Relaxed point defects in ZnGa3ON3 (P1)

Each is one defect in a periodic cell, named by the atoms that it adds and removes. Nearby atoms may have rearranged, and its site needn't be the most stable one. Unless it was free, the lattice is the bulk crystal's, which may come from another functional.

N in place of one Zn atom (Ga36N37O12Zn11, charge -2, atomic moments summing to 0.7 μB), loosely relaxed in r2SCAN:
96
Lattice="9.5924 -5.5389 0.0004 0.0018 11.0775 0.0001 6.3851 -0.0126 10.3934" pbc="T T T"
Ga 9.504 0.028 0.017
Ga 7.942 2.689 0.035
Ga 4.725 8.243 0.044
Ga 1.559 8.295 0.033
Ga 7.995 -2.724 0.051
Ga 3.106 -0.011 0.05
Zn 6.439 -0.001 0.084
Ga 1.546 2.71 0.052
Ga 4.781 2.753 0.058
Zn 3.167 5.538 0.08
Ga 6.302 5.529 0.066
N 9.657 0.151 1.825
N 7.963 -2.937 2.006
N 3.178 0.024 1.973
O 6.194 0.032 2.031
N 1.538 2.664 1.975
N 4.76 2.702 1.982
N 7.932 2.736 1.98
O 9.48 5.432 2.031
N 6.39 5.535 1.972
N 1.546 8.267 1.963
N 4.729 8.292 1.984
O 3.146 5.565 2.069
Zn 4.746 4.575 2.548
Ga 3.182 1.844 2.635
Ga 9.562 1.809 2.622
Ga 6.297 7.334 2.635
Ga 3.093 7.361 2.626
Zn 1.636 10.084 2.584
Ga 9.654 -3.878 2.705
Ga 4.713 -0.937 2.654
Ga 6.334 1.807 2.65
Ga 7.868 4.542 2.659
Ga 10.466 -1.186 2.751
N 8.512 -2.117 3.015
N 6.376 7.351 4.548
N 9.589 -3.881 4.612
N 4.726 -0.902 4.593
N 11.024 -0.942 4.597
N 3.178 1.82 4.577
N 6.293 1.816 4.581
N 9.579 1.837 4.574
N 7.924 4.609 4.581
N 3.109 7.324 4.562
O 4.723 4.595 4.672
O 11.153 4.566 4.691
Ga 7.999 -2.742 4.979
O 7.907 -0.799 5.05
Zn 11.134 -2.816 5.224
Ga 12.62 -0.029 5.179
Ga 4.738 2.699 5.227
Zn 7.931 2.722 5.184
Ga 11.149 2.674 5.235
Ga 6.391 5.574 5.233
Zn 4.746 8.277 5.155
Ga 12.78 -5.512 5.259
Ga 6.264 0.032 5.292
Ga 9.547 0.068 5.317
Ga 9.48 5.468 5.307
N 12.766 -0.018 7.123
N 6.282 5.543 7.145
N 7.966 8.282 7.076
N 6.336 0.012 7.235
N 9.518 0.035 7.239
N 4.732 2.753 7.173
N 11.144 2.751 7.18
N 9.575 5.495 7.212
N 12.67 5.543 7.183
O 11.144 -2.864 7.317
O 7.934 2.677 7.289
O 4.731 8.22 7.254
Ga 7.943 -0.948 7.764
Zn 11.141 -0.895 7.819
Ga 14.323 -0.926 7.807
Ga 12.708 1.766 7.84
Zn 7.909 4.637 7.804
Zn 14.308 4.625 7.806
Ga 9.482 7.322 7.83
Ga 6.398 7.361 7.762
Ga 12.771 -3.746 7.863
Ga 6.297 1.8 7.874
Ga 9.573 1.812 7.868
Ga 11.136 4.593 7.867
N 7.995 -0.989 9.737
N 14.381 -0.967 9.733
N 6.343 7.398 9.7
N 12.763 -3.704 9.813
N 9.548 1.835 9.796
N 6.338 1.871 9.784
N 12.736 1.853 9.753
O 7.886 4.523 9.828
N 11.175 4.559 9.793
N 9.53 7.393 9.754
O 11.091 -0.997 9.872
O 14.271 4.542 9.869
Zn 6.399 -0.024 10.348

N in place of one Ga atom (Ga35N37O12Zn12, charge +2), loosely relaxed in r2SCAN:
96
Lattice="9.5924 -5.5389 0.0004 0.0018 11.0775 0.0001 6.3851 -0.0126 10.3934" pbc="T T T"
Ga 7.954 -2.8 0.037
Ga 3.081 -0.034 0.04
Zn 6.393 -0.014 0.026
Ga 4.755 2.736 0.044
Ga 7.932 2.695 0.031
Ga 6.302 5.53 0.036
Zn 9.589 5.523 0
Ga 4.733 8.239 0.044
Ga 1.552 8.274 0.049
Ga 9.508 -0.026 0.066
Ga 1.549 2.686 0.071
N 6.352 5.557 1.949
N 7.911 -2.861 1.966
N 3.114 -0.024 1.963
N 9.579 -0.027 1.982
N 1.564 2.704 2.041
N 4.709 2.679 2.006
N 7.935 2.742 1.976
O 9.439 5.532 2.039
N 1.521 8.207 1.964
N 4.729 8.321 2.022
O 3.082 5.532 2.059
O 6.232 -0.018 2.151
Ga 9.493 -3.699 2.642
Zn 7.972 -0.995 2.551
Ga 3.162 1.74 2.622
Ga 9.546 1.792 2.636
Ga 6.326 1.872 2.636
Zn 11.121 4.527 2.627
Zn 4.773 4.565 2.554
Ga 7.862 4.586 2.648
Ga 3.099 7.4 2.648
Ga 6.333 7.368 2.647
Ga 11.097 -0.977 2.667
Ga 4.606 -0.916 2.66
N 9.505 -3.756 4.564
N 11.182 -1 4.599
N 9.539 1.724 4.571
N 6.337 1.816 4.561
O 10.9 4.45 4.593
N 7.862 4.655 4.573
N 3.099 7.351 4.571
N 6.304 7.424 4.591
O 7.892 -0.967 4.676
N 3.313 1.473 4.749
O 4.712 4.566 4.672
N 4.468 -0.621 4.77
Zn 11.151 -2.898 5.205
Ga 11.085 2.682 5.188
Zn 7.993 2.778 5.176
Ga 9.483 5.503 5.206
Ga 7.934 8.2 5.235
Zn 4.66 8.333 5.245
Ga 9.614 -0.045 5.252
Ga 12.672 0.016 5.27
Ga 6.403 0.086 5.31
Ga 4.867 2.747 5.281
Ga 6.358 5.602 5.254
N 3.645 0.292 5.378
N 12.928 5.676 6.68
N 9.609 5.543 7.145
N 6.404 0.006 7.195
N 9.489 -0.036 7.167
N 12.786 -0.014 7.186
N 11.135 2.714 7.15
N 4.784 2.777 7.184
N 6.3 5.539 7.17
N 7.944 8.27 7.171
O 11.144 -2.865 7.258
O 7.953 2.682 7.277
O 4.728 8.224 7.293
Ga 12.78 -3.67 7.767
Zn 11.138 -0.897 7.812
Ga 9.557 1.753 7.833
Ga 11.019 4.495 7.802
Zn 7.943 4.64 7.795
Ga 6.377 7.322 7.844
Zn 4.776 10.148 7.759
Ga 7.956 -0.973 7.851
Ga 14.347 -0.909 7.868
Ga 6.34 1.805 7.894
Ga 12.693 1.769 7.872
Ga 9.511 7.326 7.86
N 12.732 -3.744 9.7
N 11.201 4.542 9.712
N 7.965 -1.01 9.771
N 14.37 -0.996 9.794
N 9.538 1.804 9.777
N 12.72 1.845 9.789
N 6.343 1.858 9.793
O 14.254 4.542 9.786
N 6.333 7.341 9.774
N 9.537 7.397 9.771
O 11.08 -1.001 9.877
O 7.898 4.524 9.871
Zn 9.591 5.523 10.381

N in place of one Ga atom (Ga35N37O12Zn12, charge -2), loosely relaxed in r2SCAN:
96
Lattice="9.5924 -5.5389 0.0004 0.0018 11.0775 0.0001 6.3851 -0.0126 10.3934" pbc="T T T"
Ga 3.063 -0.04 0.016
Ga 1.534 2.685 0.04
Zn 9.583 5.531 0.006
Zn 3.151 5.564 0.048
Ga 1.546 8.28 0.036
Ga 7.952 -2.763 0.074
Ga 9.502 -0.016 0.062
Ga 4.726 2.705 0.067
Ga 7.935 2.683 0.061
Ga 4.716 8.268 0.075
N 6.373 5.554 1.847
N 3.13 -0.034 1.915
N 7.947 -2.842 2.002
O 6.28 -0.008 2.049
N 9.594 -0.018 1.979
N 4.733 2.644 1.993
N 1.565 2.717 1.996
N 7.943 2.717 2.008
N 1.526 8.209 1.955
N 4.721 8.303 2.019
O 3.07 5.545 2.107
O 9.468 5.545 2.056
Zn 4.812 4.554 2.483
Zn 7.983 -0.98 2.591
Ga 4.642 -0.921 2.637
Ga 3.167 1.734 2.634
Zn 11.161 4.541 2.636
Ga 7.848 4.599 2.612
Ga 6.346 7.333 2.595
Ga 9.522 -3.694 2.664
Ga 11.097 -0.992 2.683
Ga 9.558 1.797 2.661
Ga 6.326 1.854 2.675
Ga 3.103 7.417 2.676
N 4.65 -0.655 4.537
O 10.787 4.379 4.54
N 9.534 -3.771 4.581
N 11.204 -1.025 4.608
N 3.347 1.541 4.555
N 9.563 1.703 4.591
N 6.358 1.826 4.586
O 4.732 4.631 4.64
N 7.856 4.66 4.553
N 3.104 7.362 4.593
N 6.324 7.42 4.555
O 7.99 -0.998 4.672
Zn 4.684 8.443 5.142
Zn 11.266 -2.988 5.174
Ga 6.294 0.044 5.249
Ga 12.707 0.007 5.248
N 3.677 0.254 5.217
Ga 4.761 2.648 5.235
Ga 11.093 2.685 5.231
Zn 7.987 2.769 5.159
Ga 9.472 5.489 5.231
Ga 6.338 5.598 5.222
Ga 7.951 8.195 5.214
Ga 9.625 -0.076 5.255
N 6.409 -0.016 7.16
N 9.501 -0.048 7.173
N 12.787 -0.005 7.179
N 4.74 2.744 7.175
N 11.117 2.727 7.18
N 6.281 5.536 7.151
N 9.58 5.512 7.163
O 4.743 8.229 7.244
N 7.943 8.256 7.162
O 11.155 -2.894 7.253
O 7.939 2.671 7.284
Zn 4.744 10.206 7.713
Ga 7.941 -0.974 7.819
Zn 11.153 -0.934 7.782
Ga 14.34 -0.945 7.836
Ga 9.56 1.755 7.822
Ga 12.703 1.804 7.845
Zn 7.927 4.638 7.78
Ga 6.357 7.323 7.82
Ga 9.521 7.3 7.842
Ga 12.78 -3.744 7.894
Ga 6.301 1.777 7.854
Ga 11.087 4.559 7.905
N 12.69 5.495 8.039
N 7.954 -1.014 9.746
N 12.716 -3.569 9.847
N 14.382 -0.973 9.775
N 9.508 1.775 9.761
N 6.319 1.862 9.773
N 12.721 1.866 9.763
N 6.337 7.333 9.763
N 9.53 7.408 9.763
O 11.064 -0.977 9.854
O 7.856 4.527 9.858
N 11.01 4.47 9.875
O 14.365 4.475 9.951
Ga 12.665 5.496 10.151
Zn 12.78 -0.008 10.38

N in place of one Ga atom (Ga35N37O12Zn12, charge +1, atomic moments summing to 0.8 μB), loosely relaxed in r2SCAN:
96
Lattice="9.5924 -5.5389 0.0004 0.0018 11.0775 0.0001 6.3851 -0.0126 10.3934" pbc="T T T"
Ga 7.957 -2.795 0.038
Zn 6.392 -0.01 0.04
Ga 7.937 2.698 0.029
Ga 4.755 2.759 0.023
Ga 6.307 5.531 0.034
Ga 1.562 8.276 0.045
Ga 3.095 -0.026 0.051
Ga 9.513 -0.025 0.065
Ga 1.557 2.686 0.071
Ga 4.738 8.246 0.051
N 7.907 -2.861 1.968
N 3.114 -0.028 1.97
N 9.576 -0.031 1.982
N 1.564 2.702 2.039
N 4.701 2.675 1.998
N 7.931 2.741 1.976
O 3.086 5.523 2.038
O 9.436 5.534 2.04
N 6.349 5.555 1.951
N 1.52 8.204 1.961
N 4.725 8.32 2.028
O 6.224 -0.023 2.158
Ga 9.492 -3.695 2.645
Zn 7.967 -0.996 2.565
Ga 9.542 1.791 2.633
Ga 6.318 1.87 2.648
Zn 11.12 4.524 2.629
Zn 4.772 4.556 2.566
Ga 3.097 7.389 2.641
Ga 11.098 -0.979 2.663
Ga 4.59 -0.918 2.716
Ga 3.154 1.728 2.663
Ga 7.86 4.585 2.652
Ga 6.329 7.367 2.652
N 9.491 -3.753 4.563
N 11.173 -1 4.596
N 9.535 1.719 4.565
N 6.335 1.821 4.567
O 10.885 4.441 4.59
N 7.856 4.653 4.572
N 3.096 7.334 4.562
N 6.292 7.422 4.598
O 7.888 -0.969 4.68
O 4.708 4.569 4.676
N 4.504 -0.641 4.786
N 3.294 1.496 4.759
Zn 11.16 -2.914 5.196
Ga 11.083 2.668 5.184
Zn 7.979 2.767 5.174
Ga 9.468 5.507 5.212
Ga 7.925 8.205 5.239
Zn 4.643 8.361 5.235
Ga 9.596 -0.051 5.254
Ga 12.67 0.008 5.272
Ga 6.345 0.076 5.309
Ga 4.826 2.708 5.279
Ga 6.346 5.594 5.26
N 3.557 0.244 5.37
N 12.848 5.636 6.739
N 11.15 2.717 7.137
N 9.609 5.541 7.144
N 6.412 0.014 7.205
N 9.5 -0.027 7.172
N 12.792 -0.014 7.189
N 4.788 2.777 7.193
N 6.302 5.542 7.177
N 7.944 8.278 7.176
O 11.153 -2.868 7.262
O 7.962 2.688 7.279
O 4.732 8.235 7.3
Ga 11.157 4.57 7.673
Ga 12.796 -3.7 7.768
Ga 7.96 -0.957 7.85
Zn 11.144 -0.904 7.81
Ga 9.574 1.774 7.827
Zn 7.959 4.642 7.79
Zn 14.357 4.643 7.756
Ga 6.374 7.33 7.842
Ga 9.516 7.324 7.85
Ga 14.352 -0.914 7.869
Ga 6.35 1.811 7.89
Ga 12.698 1.775 7.869
N 11.236 4.551 9.648
N 12.736 -3.737 9.712
N 7.978 -1.005 9.775
N 14.37 -0.989 9.801
N 9.544 1.807 9.773
N 12.724 1.846 9.791
N 6.347 1.862 9.796
O 14.27 4.544 9.801
N 6.34 7.343 9.774
N 9.546 7.399 9.767
O 11.086 -0.999 9.877
O 7.905 4.527 9.874
Zn 9.626 5.511 10.337
Zn 6.392 11.053 10.391

N in place of one Ga atom (Ga35N37O12Zn12, charge -1, atomic moments summing to 0.7 μB), loosely relaxed in r2SCAN:
96
Lattice="9.5924 -5.5389 0.0004 0.0018 11.0775 0.0001 6.3851 -0.0126 10.3934" pbc="T T T"
Ga 3.058 -0.041 0
Ga 1.534 2.684 0.04
Zn 9.586 5.531 0.009
Zn 3.151 5.561 0.042
Ga 1.545 8.279 0.036
Ga 7.949 -2.769 0.074
Ga 9.5 -0.022 0.063
Ga 4.723 2.705 0.059
Ga 7.936 2.676 0.059
Ga 4.714 8.269 0.076
N 6.373 5.558 1.846
N 3.116 -0.04 1.897
N 7.947 -2.844 2.004
N 9.593 -0.021 1.985
N 4.736 2.647 1.996
N 1.569 2.712 2.004
N 7.948 2.72 2.003
N 1.526 8.209 1.958
N 4.72 8.314 2.032
O 6.277 -0.008 2.068
O 3.073 5.544 2.113
O 9.473 5.545 2.059
Zn 4.811 4.56 2.459
Zn 7.983 -0.983 2.573
Ga 4.635 -0.907 2.604
Ga 3.174 1.727 2.587
Zn 11.15 4.533 2.634
Ga 7.853 4.603 2.598
Ga 6.346 7.337 2.594
Ga 9.521 -3.695 2.665
Ga 11.1 -0.99 2.679
Ga 9.558 1.798 2.654
Ga 6.336 1.86 2.66
Ga 3.101 7.414 2.676
N 4.612 -0.617 4.541
N 3.364 1.516 4.543
N 7.873 4.663 4.542
N 9.535 -3.761 4.582
N 11.187 -1.016 4.608
N 9.566 1.72 4.584
N 6.365 1.826 4.574
O 10.896 4.442 4.584
O 4.719 4.574 4.65
N 3.104 7.36 4.594
N 6.312 7.41 4.56
O 7.924 -0.98 4.672
Zn 11.251 -2.967 5.186
N 3.705 0.29 5.158
Ga 4.806 2.69 5.242
Ga 11.097 2.698 5.237
Zn 7.993 2.78 5.161
Ga 9.487 5.494 5.234
Ga 6.35 5.587 5.231
Ga 7.944 8.183 5.219
Zn 4.681 8.427 5.171
Ga 9.615 -0.059 5.259
Ga 12.693 0.011 5.256
Ga 6.343 0.059 5.266
N 6.395 -0.019 7.163
N 9.49 -0.049 7.17
N 12.78 -0.009 7.18
N 4.731 2.743 7.168
N 11.114 2.725 7.181
N 6.277 5.523 7.152
N 9.577 5.504 7.166
N 7.937 8.253 7.162
O 11.151 -2.896 7.251
O 7.931 2.664 7.275
O 4.745 8.215 7.252
Ga 7.935 -0.979 7.822
Zn 11.144 -0.936 7.784
Ga 14.333 -0.946 7.844
Ga 9.554 1.758 7.82
Zn 7.926 4.627 7.785
Zn 14.35 4.633 7.775
Ga 6.359 7.31 7.827
Ga 9.518 7.295 7.845
Ga 12.771 -3.748 7.902
Ga 6.298 1.778 7.86
Ga 12.697 1.799 7.85
Ga 11.092 4.558 7.905
N 12.699 5.49 8.006
N 7.947 -1.018 9.744
N 14.378 -0.978 9.781
N 9.506 1.777 9.758
N 6.317 1.861 9.775
N 12.719 1.86 9.77
N 6.338 7.327 9.767
N 9.529 7.408 9.767
N 12.712 -3.581 9.852
O 11.062 -0.98 9.852
O 7.857 4.524 9.863
N 11.016 4.472 9.875
O 14.363 4.474 9.95
Ga 12.663 5.499 10.156
Zn 12.775 -0.016 10.375

Zn in place of one O atom (Ga36N36O11Zn13, charge +2), loosely relaxed in r2SCAN:
96
Lattice="9.5924 -5.5389 0.0004 0.0018 11.0775 0.0001 6.3851 -0.0126 10.3934" pbc="T T T"
Zn 3.217 5.53 0.043
Zn 9.59 5.54 0.014
Ga 7.956 -2.811 0.071
Ga 3.032 0.019 0.093
Ga 9.552 -0.009 0.098
Ga 1.525 2.705 0.073
Ga 7.954 2.727 0.064
Ga 4.753 2.754 0.078
Ga 6.298 5.508 0.08
Ga 4.74 8.177 0.075
Ga 1.566 8.289 0.061
Zn 6.693 0.152 0.29
N 7.922 -2.856 1.989
N 3.193 -0.007 1.981
N 9.586 0.004 2.025
N 1.547 2.732 2.025
N 4.744 2.693 2.001
N 7.934 2.745 2.002
N 6.378 5.541 1.991
N 1.545 8.234 1.985
N 4.747 8.281 2.004
O 3.076 5.53 2.129
O 9.483 5.522 2.072
O 6.301 0.011 2.179
Ga 9.497 -3.702 2.648
Zn 8.01 -1.017 2.618
Ga 3.18 1.806 2.643
Ga 9.554 1.845 2.638
Zn 4.789 4.561 2.586
Zn 11.178 4.555 2.59
Ga 4.685 -0.971 2.695
Ga 11.089 -0.973 2.7
Ga 6.322 1.904 2.726
Ga 7.887 4.584 2.678
Ga 6.356 7.345 2.664
Ga 3.115 7.407 2.675
N 9.463 -3.772 4.567
N 4.727 -0.922 4.604
N 3.204 1.773 4.573
N 6.309 1.803 4.628
N 9.55 1.862 4.563
N 7.919 4.629 4.597
N 3.105 7.349 4.605
N 6.349 7.335 4.596
O 7.901 -0.967 4.684
N 11.103 -0.915 4.685
O 4.714 4.585 4.719
O 11.126 4.584 4.688
Zn 11.13 -2.938 5.038
Ga 12.724 0.038 5.25
Ga 9.455 0.096 5.173
Zn 7.922 2.766 5.228
Zn 4.747 8.284 5.216
Ga 6.258 0 5.282
Ga 4.734 2.671 5.272
Ga 11.121 2.689 5.255
Ga 6.385 5.549 5.276
Ga 9.469 5.519 5.278
Ga 12.776 5.527 5.278
Ga 7.915 8.196 5.253
Zn 10.98 -1.112 6.842
N 9.422 0.004 7.128
N 6.362 -0.027 7.199
N 4.724 2.727 7.209
N 11.126 2.722 7.195
N 6.259 5.515 7.193
N 9.561 5.489 7.197
N 12.672 5.493 7.187
N 7.927 8.262 7.192
O 11.122 -2.978 7.255
N 12.697 -0.082 7.292
O 7.928 2.662 7.312
O 4.721 8.177 7.313
Ga 12.767 -3.803 7.848
Ga 7.909 -0.966 7.841
Ga 9.551 1.782 7.845
Zn 7.913 4.615 7.817
Zn 14.316 4.613 7.808
Ga 14.35 -0.982 7.879
Ga 6.304 1.766 7.877
Ga 12.687 1.797 7.88
Ga 11.123 4.577 7.86
Ga 6.358 7.304 7.861
Ga 9.477 7.277 7.869
Zn 11.53 -0.674 9.07
N 12.744 -3.739 9.782
N 7.976 -0.998 9.776
N 14.393 -0.995 9.826
N 9.533 1.822 9.788
N 12.728 1.847 9.806
N 6.334 1.86 9.792
N 11.177 4.536 9.796
N 6.346 7.35 9.801
N 9.529 7.391 9.784
O 7.898 4.543 9.895
O 14.285 4.54 9.876

Zn in place of one O atom (Ga36N36O11Zn13, charge +4), loosely relaxed in r2SCAN:
96
Lattice="9.5924 -5.5389 0.0004 0.0018 11.0775 0.0001 6.3851 -0.0126 10.3934" pbc="T T T"
Zn 6.416 0.004 0.027
Ga 9.481 0.002 0.049
Zn 9.585 5.537 0.029
Ga 4.734 8.236 0.046
Ga 7.99 -2.762 0.103
Ga 3.082 -0.019 0.091
Ga 1.543 2.703 0.075
Ga 4.752 2.722 0.08
Ga 7.913 2.69 0.054
Zn 3.214 5.523 0.055
Ga 6.287 5.49 0.105
Ga 1.511 8.31 0.096
N 7.932 -2.85 2.021
N 3.194 -0.016 2.01
N 9.554 0.027 1.952
N 4.733 2.688 2.011
N 7.93 2.733 1.985
N 1.548 2.757 2.049
N 6.368 5.537 1.99
N 1.531 8.217 2.002
N 4.752 8.267 1.971
O 6.298 -0.008 2.065
O 9.474 5.522 2.117
O 3.109 5.557 2.067
Ga 9.502 -3.702 2.635
Ga 4.736 -0.98 2.625
Zn 7.994 -0.974 2.583
Ga 11.085 -0.864 2.583
Ga 3.176 1.793 2.614
Zn 4.781 4.553 2.592
Ga 7.857 4.551 2.636
Ga 6.348 7.342 2.648
Zn 1.592 10.078 2.559
Ga 6.324 1.848 2.658
Ga 9.535 1.822 2.651
Ga 3.13 7.418 2.665
N 11.134 -0.78 4.526
N 9.547 -3.783 4.65
N 4.833 -0.966 4.556
N 6.293 1.769 4.575
N 9.549 1.809 4.585
N 7.854 4.567 4.564
N 6.39 7.313 4.577
N 3.128 7.354 4.584
Zn 11.152 -2.623 4.669
O 7.961 -0.978 4.695
N 3.136 1.753 4.654
O 4.712 4.559 4.696
O 11.134 4.576 4.703
Ga 9.379 5.413 5.142
Ga 3.302 10.952 5.136
Ga 11.127 2.642 5.231
Ga 4.757 2.664 5.242
Zn 7.917 2.695 5.184
Zn 4.771 8.24 5.175
Ga 7.919 8.211 5.241
Ga 6.333 -0.007 5.266
Ga 9.563 0.032 5.263
Ga 12.704 0.03 5.259
Ga 6.351 5.535 5.256
Zn 11.13 6.771 6.302
N 9.652 5.589 7.133
N 12.606 5.592 7.125
N 6.382 0.002 7.193
N 9.471 -0.028 7.186
N 12.794 -0.031 7.182
N 4.823 2.747 7.179
N 11.126 2.724 7.177
N 6.289 5.536 7.176
N 7.849 8.293 7.178
O 7.982 2.708 7.291
O 4.689 8.246 7.275
Zn 7.885 4.608 7.83
Zn 14.379 4.605 7.825
Ga 6.268 7.327 7.843
Ga 14.348 -0.95 7.869
Ga 7.923 -0.946 7.88
Zn 11.134 -0.662 7.91
Ga 6.408 1.79 7.889
Ga 9.564 1.785 7.869
Ga 12.694 1.787 7.875
Ga 11.135 4.494 7.92
Ga 13.164 -3.888 8.015
Ga 9.108 7.199 8.023
N 12.751 -3.739 9.815
N 7.966 -0.993 9.804
N 14.369 -0.999 9.786
N 9.529 1.804 9.804
N 6.341 1.862 9.802
N 12.712 1.852 9.779
N 11.168 4.531 9.806
N 6.325 7.364 9.769
N 9.508 7.396 9.803
O 11.07 -1.014 9.864
O 14.258 4.548 9.852
O 7.897 4.551 9.87

Zn in place of one O atom (Ga36N36O11Zn13, charge -2), loosely relaxed in r2SCAN:
96
Lattice="9.5924 -5.5389 0.0004 0.0018 11.0775 0.0001 6.3851 -0.0126 10.3934" pbc="T T T"
Ga 7.896 -2.804 0.044
Zn 0.046 0.027 0.008
Ga 4.748 2.734 0.043
Zn 3.204 5.471 0.018
Ga 4.804 8.093 0.008
Ga 1.616 8.308 0.036
Ga 9.491 0.019 0.071
Ga 7.988 2.742 0.064
Ga 1.474 2.761 0.073
Ga 6.353 5.433 0.075
Ga 3.141 0.161 0.151
Zn 6.569 0.223 0.239
N 7.902 -2.863 1.976
N 9.554 0.007 1.991
N 4.729 2.681 1.979
N 7.933 2.743 2.011
N 1.516 2.751 2.021
N 6.39 5.508 1.992
N 1.523 8.229 1.961
N 4.735 8.214 2.007
N 3.101 0.027 2.082
O 3.064 5.512 2.085
O 9.456 5.529 2.067
O 6.309 0.027 2.193
Ga 9.484 -3.692 2.65
Ga 4.662 -0.98 2.608
Zn 7.983 -1.016 2.608
Ga 9.549 1.829 2.641
Zn 11.141 4.538 2.609
Zn 4.78 4.553 2.57
Ga 3.103 7.4 2.644
Ga 11.062 -0.955 2.672
Ga 3.147 1.834 2.678
Ga 6.306 1.899 2.725
Ga 7.89 4.573 2.7
Ga 6.337 7.324 2.663
N 9.469 -3.765 4.561
N 4.737 -0.92 4.561
N 11.121 -0.903 4.6
N 3.189 1.808 4.596
N 6.304 1.809 4.631
N 9.557 1.829 4.562
N 7.932 4.617 4.616
N 6.359 7.322 4.603
N 3.09 7.371 4.558
O 7.907 -0.984 4.669
O 4.759 4.564 4.657
O 11.11 4.581 4.697
Zn 11.115 -2.84 5.098
Ga 9.53 0.039 5.202
Ga 12.722 0.033 5.184
Zn 7.94 2.737 5.237
Ga 12.78 5.535 5.24
Zn 4.734 8.281 5.189
Ga 6.274 -0.009 5.266
Ga 4.728 2.686 5.279
Ga 11.119 2.679 5.257
Ga 6.378 5.536 5.288
Ga 9.482 5.533 5.284
Ga 7.921 8.203 5.259
O 11.115 -3.048 7.117
N 9.45 -0.002 7.099
N 12.826 0.006 7.086
N 6.384 -0.023 7.195
N 4.72 2.737 7.213
N 11.125 2.71 7.195
N 6.282 5.507 7.208
N 9.57 5.483 7.197
N 12.691 5.483 7.157
N 7.938 8.267 7.2
O 7.928 2.654 7.304
O 4.743 8.198 7.286
Zn 11.134 -1.03 7.366
Ga 12.742 -3.799 7.846
Zn 7.929 4.605 7.82
Ga 11.142 4.565 7.847
Zn 14.332 4.614 7.799
Ga 6.363 7.312 7.849
Ga 7.962 -0.947 7.858
Ga 14.296 -0.949 7.864
Ga 9.564 1.748 7.879
Ga 6.294 1.775 7.876
Ga 12.696 1.753 7.862
Ga 9.506 7.285 7.875
Zn 11.274 -0.916 9.574
N 12.815 -3.906 9.768
N 8.038 -0.952 9.799
N 14.326 -0.965 9.816
N 6.308 1.887 9.79
N 9.449 1.979 9.793
N 12.783 1.955 9.77
N 11.197 4.527 9.786
N 9.513 7.296 9.787
N 6.361 7.373 9.789
O 14.364 4.531 9.869
O 7.828 4.579 9.882

Zn in place of one O atom (Ga36N36O11Zn13, charge +1, atomic moments summing to 0.7 μB), loosely relaxed in r2SCAN:
96
Lattice="9.5924 -5.5389 0.0004 0.0018 11.0775 0.0001 6.3851 -0.0126 10.3934" pbc="T T T"
Zn 0.019 0.015 0.014
Ga 3.098 0.079 0.039
Zn 3.228 5.535 0.041
Ga 4.81 8.221 0.02
Ga 7.942 -2.816 0.063
Ga 9.546 0.006 0.099
Ga 7.969 2.73 0.069
Ga 1.502 2.75 0.078
Ga 4.744 2.754 0.071
Ga 6.321 5.479 0.086
Ga 1.602 8.305 0.054
Zn 6.674 0.155 0.266
N 7.918 -2.861 1.988
N 3.189 0.004 1.962
N 9.582 0.007 2.03
N 1.536 2.743 2.034
N 4.739 2.693 1.999
N 7.937 2.743 2.01
N 6.383 5.528 2.001
N 1.548 8.233 1.981
N 4.749 8.268 1.993
O 3.074 5.525 2.131
O 9.482 5.523 2.078
O 6.302 0.012 2.168
Zn 8.002 -1.019 2.608
Ga 3.172 1.804 2.636
Ga 9.56 1.847 2.639
Zn 4.785 4.559 2.586
Zn 1.598 10.099 2.565
Ga 9.493 -3.7 2.651
Ga 4.678 -0.975 2.668
Ga 11.086 -0.967 2.712
Ga 6.316 1.9 2.718
Ga 7.891 4.58 2.688
Ga 6.346 7.34 2.657
Ga 3.125 7.407 2.662
N 9.46 -3.776 4.568
N 4.724 -0.926 4.588
N 3.199 1.774 4.568
N 6.305 1.8 4.623
N 9.551 1.856 4.563
N 7.918 4.623 4.606
N 3.103 7.345 4.597
N 6.348 7.331 4.596
O 7.896 -0.975 4.676
N 11.102 -0.918 4.694
O 4.713 4.583 4.717
O 11.122 4.579 4.681
Zn 11.126 -2.932 5.053
Ga 9.458 0.087 5.177
Zn 7.921 2.756 5.231
Zn 4.741 8.281 5.213
Ga 6.253 -0.005 5.276
Ga 12.719 0.038 5.262
Ga 4.729 2.669 5.27
Ga 11.123 2.684 5.255
Ga 6.381 5.546 5.28
Ga 9.471 5.516 5.281
Ga 12.774 5.524 5.267
Ga 7.913 8.192 5.257
Zn 10.986 -1.108 6.91
N 9.407 0.006 7.113
O 11.12 -3.004 7.214
N 6.355 -0.033 7.195
N 4.718 2.722 7.205
N 11.122 2.715 7.195
N 6.251 5.51 7.197
N 9.56 5.481 7.199
N 12.672 5.481 7.174
N 7.928 8.259 7.196
N 12.698 -0.081 7.283
O 7.919 2.658 7.302
O 4.716 8.167 7.311
Zn 7.909 4.61 7.821
Zn 14.311 4.603 7.815
Ga 12.765 -3.816 7.857
Ga 7.909 -0.964 7.852
Ga 14.33 -0.985 7.886
Ga 6.299 1.763 7.88
Ga 9.548 1.776 7.866
Ga 12.674 1.778 7.896
Ga 11.125 4.57 7.864
Ga 6.356 7.301 7.866
Ga 9.483 7.27 7.882
Zn 11.432 -0.708 9.176
N 12.791 -3.82 9.781
N 7.994 -0.975 9.782
N 14.398 -0.991 9.83
N 6.332 1.874 9.793
N 9.483 1.924 9.793
N 12.745 1.875 9.814
N 11.188 4.536 9.798
N 6.362 7.363 9.806
N 9.554 7.384 9.791
O 14.315 4.531 9.878
O 7.886 4.581 9.894
